Relaxed structures: I4/mmm In(110) on Fm-3m Li3Sb(111)

10 cells of In(110) on 6 of Li3Sb(111), with [1-10] along [10-1]; the film is strained by +1.6% and −1.3% in the plane and +0.0% along its normal. The learned potential PET-MAD placed the film on the substrate, for up to three pairs of terminations. DFT then relaxed up to 6 Å on each side of the interface, with the rest of the substrate held and the rest of the film rigid, and the same atoms of each slab alone.

The interface (In50Li108Sb36), relaxed in r2SCAN+rVV10:
194
Lattice="-9.2287 0 0 -2.3072 -11.9885 0 0 0 46.08" pbc="T T F"
Li -4.629 -8.006 6.537
Li -6.936 -4.01 6.537
Li -0.014 -0.013 6.537
Li -9.085 -10.578 6.962
Li -2.163 -6.582 6.962
Li -4.47 -2.586 6.962
Li -4.789 -10.763 7.07
Li -7.096 -6.767 7.07
Li -9.403 -2.771 7.07
Sb -2.381 -9.37 7.689
Sb -4.688 -5.374 7.689
Sb -6.995 -1.378 7.689
Sb -6.87 -9.3 7.949
Sb -9.177 -5.304 7.949
Sb -2.256 -1.308 7.949
Li -9.268 -8.023 8.574
Li -2.347 -4.027 8.574
Li -4.654 -0.03 8.574
Li -11.526 -11.984 8.975
Li -4.604 -7.988 8.975
Li -6.911 -3.992 8.975
Li -4.709 -10.715 9.777
Li -9.12 -10.611 9.828
Li -7.016 -6.719 9.777
Li -2.199 -6.615 9.828
Li -9.323 -2.723 9.777
Li -4.506 -2.619 9.828
Li -2.319 -9.338 10.638
Li -4.626 -5.342 10.638
Li -6.934 -1.346 10.638
Li -6.899 -9.314 10.737
Li -9.206 -5.318 10.737
Li -2.284 -1.322 10.737
Sb -9.229 -7.992 11.644
Sb -4.614 -7.992 11.644
Sb -6.921 -3.996 11.644
Sb -2.307 -3.996 11.644
Sb -4.614 0 11.644
Sb 0 0 11.644
Li -9.229 -10.656 12.586
Li -4.614 -10.656 12.586
Li -6.922 -6.66 12.586
Li -2.307 -6.66 12.586
Li -9.229 -2.664 12.586
Li -4.614 -2.664 12.586
Li -6.921 -9.324 13.528
Li -2.307 -9.324 13.528
Li -9.229 -5.328 13.528
Li -4.614 -5.328 13.528
Li -6.921 -1.332 13.528
Li -2.307 -1.332 13.528
Li -9.229 -7.992 14.47
Li -4.614 -7.992 14.47
Li -6.921 -3.996 14.47
Li -2.307 -3.996 14.47
Li -4.614 0 14.47
Li 0 0 14.47
Sb -9.229 -10.656 15.412
Sb -4.614 -10.656 15.412
Sb -6.922 -6.66 15.412
Sb -2.307 -6.66 15.412
Sb -9.229 -2.664 15.412
Sb -4.614 -2.664 15.412
Li -6.921 -9.324 16.354
Li -2.307 -9.324 16.354
Li -9.229 -5.328 16.354
Li -4.614 -5.328 16.354
Li -6.921 -1.332 16.354
Li -2.307 -1.332 16.354
Li -9.229 -7.992 17.296
Li -4.614 -7.992 17.296
Li -6.921 -3.996 17.296
Li -2.307 -3.996 17.296
Li -4.614 0 17.296
Li 0 0 17.296
Li -9.229 -10.656 18.238
Li -4.614 -10.656 18.238
Li -6.922 -6.66 18.238
Li -2.307 -6.66 18.238
Li -9.229 -2.664 18.238
Li -4.614 -2.664 18.238
Sb -6.921 -9.324 19.18
Sb -2.307 -9.324 19.18
Sb -9.229 -5.328 19.18
Sb -4.614 -5.328 19.18
Sb -6.921 -1.332 19.18
Sb -2.307 -1.332 19.18
Li -9.229 -7.992 20.121
Li -4.614 -7.992 20.121
Li -6.921 -3.996 20.121
Li -2.307 -3.996 20.121
Li -4.614 0 20.121
Li 0 0 20.121
Li -9.229 -10.656 21.063
Li -4.614 -10.656 21.063
Li -6.922 -6.66 21.063
Li -2.307 -6.66 21.063
Li -9.229 -2.664 21.063
Li -4.614 -2.664 21.063
Li -6.921 -9.324 22.005
Li -2.307 -9.324 22.005
Li -9.229 -5.328 22.005
Li -4.614 -5.328 22.005
Li -6.921 -1.332 22.005
Li -2.307 -1.332 22.005
Sb -11.53 -11.98 22.938
Sb -6.915 -3.994 22.937
Sb -4.609 -0.006 22.901
Sb -9.252 -7.982 22.973
Sb -4.592 -7.979 22.991
Sb -2.318 -4.009 22.996
Li -9.19 -10.653 23.776
Li -4.632 -10.669 23.797
Li -6.944 -6.665 23.775
Li -9.218 -2.651 23.786
Li -4.623 -2.639 23.856
Li -2.293 -6.649 23.991
Li -4.739 -5.312 24.734
Li -2.298 -9.431 24.811
Li -6.892 -9.244 24.888
Li -9.13 -5.243 24.867
Li -2.267 -1.387 24.852
Li -6.93 -1.325 24.889
Li -6.897 -11.981 25.711
Li -9.265 -7.955 25.932
Li -6.888 -3.945 25.87
Li -9.228 -0.019 25.853
Li -4.519 -7.954 25.979
Li -2.342 -4.044 25.971
Sb -9.188 -10.666 26.517
Sb -6.905 -6.635 26.525
Sb -9.23 -2.676 26.536
Sb -4.625 -10.677 26.555
Sb -4.632 -2.582 26.684
Sb -2.239 -6.642 27.082
Li -4.66 -5.276 27.573
Li -2.202 -1.38 27.634
Li -2.312 -9.48 27.738
Li -6.872 -9.238 27.705
Li -7.078 -1.355 27.707
Li -9.047 -5.202 27.759
Li -4.638 -0.341 28.678
In -9.174 -10.599 29.4
Li -9.732 -7.596 29.391
In -4.539 -10.782 29.498
In -6.663 -6.319 29.463
In -9.262 -2.627 29.516
Li -2.331 -4.747 29.595
In -3.905 -7.534 29.675
In -5.126 -3.261 29.689
In -2.641 -1.583 30.536
In -6.844 -9.339 30.683
In -6.999 -1.181 30.726
In -2.168 -9.678 30.97
In -8.974 -5.198 31.023
In -4.475 -5.348 31.977
In -1.835 -6.957 32.302
In -0.265 -0.58 32.362
In -7.015 -7.033 32.566
In -7.052 -3.55 32.61
In -4.608 -0.73 32.626
In -4.609 -9.88 32.734
In -1.922 -3.464 32.717
In -8.926 -10.052 32.827
In -11.067 -10.161 35.078
In -6.453 -10.161 35.078
In -8.76 -7.764 35.078
In -4.145 -7.764 35.078
In -6.453 -5.366 35.078
In -1.838 -5.366 35.078
In -8.76 -2.968 35.078
In -4.145 -2.968 35.078
In -6.453 -0.571 35.078
In -1.838 -0.571 35.078
In -8.76 -10.167 37.398
In -4.145 -10.167 37.398
In -6.453 -7.77 37.398
In -1.838 -7.77 37.398
In -8.76 -5.372 37.398
In -4.145 -5.372 37.398
In -6.453 -2.974 37.398
In -1.838 -2.974 37.398
In -8.76 -0.577 37.398
In -4.145 -0.577 37.398
In -11.066 -10.162 39.741
In -6.452 -10.162 39.741
In -8.759 -7.765 39.741
In -4.145 -7.765 39.741
In -6.452 -5.367 39.741
In -1.838 -5.367 39.741
In -8.759 -2.969 39.741
In -4.145 -2.969 39.741
In -6.452 -0.572 39.741
In -1.838 -0.572 39.741

The strained slab of I4/mmm In(110) alone (In50), relaxed in r2SCAN+rVV10:
50
Lattice="-9.2287 0 0 -2.3072 -11.9885 0 0 0 22.4" pbc="T T F"
In -6.773 -10.149 6.423
In -2.159 -10.149 6.423
In -9.08 -7.751 6.423
In -4.466 -7.751 6.423
In -6.773 -5.353 6.423
In -2.159 -5.353 6.423
In -9.08 -2.955 6.423
In -4.466 -2.955 6.423
In -6.773 -0.558 6.423
In -2.159 -0.558 6.423
In -9.081 -10.15 8.774
In -4.466 -10.15 8.774
In -6.773 -7.752 8.774
In -2.159 -7.752 8.774
In -9.081 -5.354 8.774
In -4.466 -5.354 8.774
In -6.773 -2.957 8.774
In -2.159 -2.957 8.774
In -9.081 -0.559 8.774
In -4.466 -0.559 8.774
In -6.772 -10.15 11.2
In -2.158 -10.15 11.2
In -9.079 -7.752 11.2
In -4.465 -7.752 11.2
In -6.772 -5.354 11.2
In -2.158 -5.354 11.2
In -9.079 -2.957 11.2
In -4.465 -2.957 11.2
In -6.772 -0.559 11.2
In -2.158 -0.559 11.2
In -9.079 -10.156 13.52
In -4.465 -10.156 13.52
In -6.772 -7.758 13.52
In -2.158 -7.758 13.52
In -9.079 -5.36 13.52
In -4.465 -5.36 13.52
In -6.772 -2.963 13.52
In -2.158 -2.963 13.52
In -9.079 -0.565 13.52
In -4.465 -0.565 13.52
In -6.772 -10.151 15.863
In -2.157 -10.151 15.863
In -9.079 -7.753 15.863
In -4.464 -7.753 15.863
In -6.772 -5.355 15.863
In -2.157 -5.355 15.863
In -9.079 -2.958 15.863
In -4.464 -2.958 15.863
In -6.772 -0.56 15.863
In -2.157 -0.56 15.863
